Orthorhombic Ti5Ga6 from first principles

This crystal was derived from Ti5B6 (Cmmm; itself a constructed crystal) by replacing B by Ga.

The geometry is from r2SCAN (VASP, 520 eV cutoff) under symmetry constraints. Values from PBEsol (VASP) and the machine-learned potential MACE-MPA-0 follow a separate relaxation.

Computing times, on virtual CPUs of a shared Intel Xeon server
Method | k-points | One run
r2SCAN (VASP) | 9×8×9 | not given
r2SCAN (GPAW) | 9×8×9 | 23 min on 8 CPUs
PBEsol (VASP) | 9×8×9 | not given
mBEEF (VASP) | 9×8×9 | not given
MACE-MPA-0 | n/a | under 1 s on 1 CPU
One run is the wall time to compute the 11-atom cell from scratch, at fixed geometry with those k-points, plus any analysis of its bands, orbitals and charges, which differs between methods.

The cell's proportions changed by 43% as it relaxed. The density of states is a broadened average over interpolated bands, and can be 20% or more from the value at the Fermi level itself.

The crystal is orthorhombic (Cmmm). Its primitive cell in POSCAR format:
Ti5Ga6
1.0
4.0711 0 0
0 0 3.0595
2.0355 -13.9629 0
Ga Ti
6 5
Direct
0.2778 0 0.4445
0.7222 0 0.5555
0.0945 0.5 0.811
0.9055 0.5 0.189
0.4567 0.5 0.0867
0.5433 0.5 0.9133
0 0 0
0.373 0 0.2541
0.627 0 0.7459
0.19 0.5 0.6201
0.81 0.5 0.3799

Property | Method and value
Formation energy (eV/atom) | r2SCAN gives −0.464, PBEsol gives −0.459, MACE-MPA-0 gives −0.416
Volume per atom (Å³) | r2SCAN gives 15.81, PBEsol gives 15.50, MACE-MPA-0 gives 15.81
Bulk modulus (GPa) | MACE-MPA-0 gives 120
Density of states within 0.4 eV of E_F (states/eV per atom) | r2SCAN gives 0.62, PBEsol gives 0.69

It has no band gap in r2SCAN, and the states at the Fermi level are mainly Ti d.

At 0 K, MACE-MPA-0 finds it unstable, with imaginary vibration in a supercell of 44 atoms (down to 43i cm⁻¹).